Relaxed structures from a DFT study of one Rh atom on free-standing monolayer 1H-MoS2 with two S vacancies, one in each face and as close as they can be, at 6% biaxial tension

They can include metastable forms and reference structures, such as a clean host or a free molecule. Learned potentials proposed many of the starting structures, and made any amorphous part.

A slab (Mo27RhS52, net moment 3 μB), relaxed in r2SCAN+rVV10:
80
Lattice="15.1323 8.7367 0 -15.1323 8.7367 0 0 0 17" pbc="T T F"
S 5.069 2.928 7.018
S -1.753 2.993 7.005
S 1.703 2.993 7.004
S -6.758 5.826 7.01
S -0.025 5.834 7.03
S 6.709 5.826 7.01
S 10.064 5.817 7.031
S -3.411 5.863 7.005
S 3.362 5.863 7.005
S -11.661 8.719 6.971
S -8.359 8.725 7.001
S -5.06 8.729 7.007
S -1.708 8.72 7.011
S 1.659 8.72 7.011
S 5.011 8.729 7.007
S 8.31 8.725 7.001
S 11.611 8.72 6.972
S -6.73 11.646 7.01
S -3.411 11.6 7.005
S -0.024 11.594 7.02
S 3.363 11.599 7.005
S 6.681 11.646 7.01
S 10.015 11.665 7.019
S -1.747 14.474 6.994
S 1.699 14.473 6.994
S 5.02 14.553 7.031
Mo -3.439 3.95 8.508
Mo -0.025 3.913 8.524
Mo 3.39 3.949 8.507
Mo 6.732 3.89 8.51
Mo -8.411 6.796 8.515
Mo -5.079 6.806 8.516
Mo -1.719 6.802 8.518
Mo 1.67 6.802 8.517
Mo 5.03 6.805 8.516
Mo 8.362 6.796 8.515
Mo 11.732 6.785 8.526
Mo -10.002 9.697 8.502
Mo -6.717 9.703 8.515
Mo -3.391 9.683 8.517
Mo -0.024 9.672 8.513
Mo 3.342 9.682 8.517
Mo 6.668 9.703 8.516
Mo 9.953 9.698 8.503
Mo -13.129 9.843 8.486
Mo 13.079 9.843 8.487
Mo -1.743 12.535 8.508
Mo 1.694 12.535 8.508
Mo -5.065 12.597 8.516
Mo 5.016 12.597 8.516
Mo 8.351 12.627 8.511
Mo -0.023 15.202 8.498
Mo 3.351 15.521 8.526
Rh -0.025 0.041 9.152
S 5.067 2.925 9.998
S -1.766 2.97 10.008
S 1.717 2.969 10.007
S -6.757 5.823 10.019
S -0.024 5.838 10.013
S 6.708 5.823 10.019
S 10.057 5.814 10.01
S -3.413 5.854 10.024
S 3.364 5.854 10.023
S -11.672 8.745 10.028
S -8.368 8.731 10.023
S -5.061 8.729 10.025
S -1.707 8.723 10.022
S 1.658 8.722 10.022
S 5.012 8.729 10.025
S 8.319 8.731 10.023
S 11.623 8.745 10.029
S -6.734 11.646 10.019
S -3.405 11.603 10.025
S -0.024 11.597 10.004
S 3.356 11.602 10.025
S 6.685 11.646 10.02
S 10.016 11.662 9.999
S -1.726 14.47 10.025
S 1.678 14.469 10.026
S 5.026 14.551 10.01

A slab (Mo27RhS52, net moment 3 μB), relaxed in r2SCAN+rVV10:
80
Lattice="15.1323 8.7367 0 -15.1323 8.7367 0 0 0 17" pbc="T T F"
S -5.087 2.936 7.02
S 5.086 2.943 7.019
S -1.732 2.989 6.994
S 1.736 3.031 6.972
S -10.075 5.816 7.029
S -6.734 5.832 7.01
S -0.003 5.825 7.031
S 6.737 5.839 7.01
S 10.086 5.826 7.031
S -3.389 5.867 7.004
S 3.392 5.888 7.001
S -11.673 8.733 7.003
S -8.357 8.735 7.004
S -5.051 8.73 7.006
S -1.69 8.718 7.01
S 1.683 8.726 7.01
S 5.046 8.744 7.006
S 8.356 8.737 7.005
S 11.678 8.741 6.995
S -3.404 11.59 7.001
S -0.006 11.596 7.019
S 3.389 11.605 7.005
S -6.716 11.652 7.01
S 6.714 11.652 7.01
S -1.758 14.453 6.972
S 1.733 14.477 7.003
Mo -1.963 1.133 8.5
Mo 1.975 1.197 8.486
Mo -6.752 3.897 8.512
Mo 0.001 3.896 8.526
Mo 6.752 3.903 8.51
Mo -3.413 3.954 8.508
Mo 3.413 3.979 8.503
Mo -11.739 6.777 8.523
Mo -8.39 6.8 8.517
Mo -5.059 6.808 8.517
Mo -1.698 6.801 8.516
Mo 1.696 6.808 8.515
Mo 5.061 6.822 8.515
Mo 8.393 6.806 8.516
Mo -10.001 9.715 8.506
Mo -6.707 9.708 8.516
Mo -3.379 9.678 8.515
Mo -0.005 9.673 8.51
Mo 3.371 9.69 8.516
Mo 6.706 9.713 8.517
Mo 10 9.714 8.508
Mo -1.74 12.527 8.503
Mo 1.718 12.539 8.506
Mo -5.049 12.599 8.515
Mo 5.048 12.601 8.517
Mo -0.049 15.162 8.486
Mo -3.374 15.523 8.526
Rh -15.095 8.714 9.159
S -5.085 2.935 10.004
S 5.083 2.943 9.998
S -1.747 2.974 10.026
S 1.753 3.008 10.028
S -10.072 5.814 10.012
S -6.733 5.829 10.021
S -0.001 5.832 10.01
S 6.735 5.836 10.019
S 10.08 5.821 10.01
S -3.39 5.86 10.024
S 3.393 5.878 10.023
S -8.364 8.741 10.023
S -5.05 8.731 10.025
S -1.688 8.722 10.019
S 1.681 8.728 10.018
S 5.045 8.743 10.025
S 8.362 8.742 10.024
S -11.686 8.756 10.006
S 11.684 8.762 10.026
S -3.394 11.595 10.023
S -0.008 11.598 9.998
S 3.38 11.608 10.023
S -6.719 11.652 10.018
S 6.717 11.652 10.021
S -1.729 14.45 10.027
S 1.706 14.477 10.006
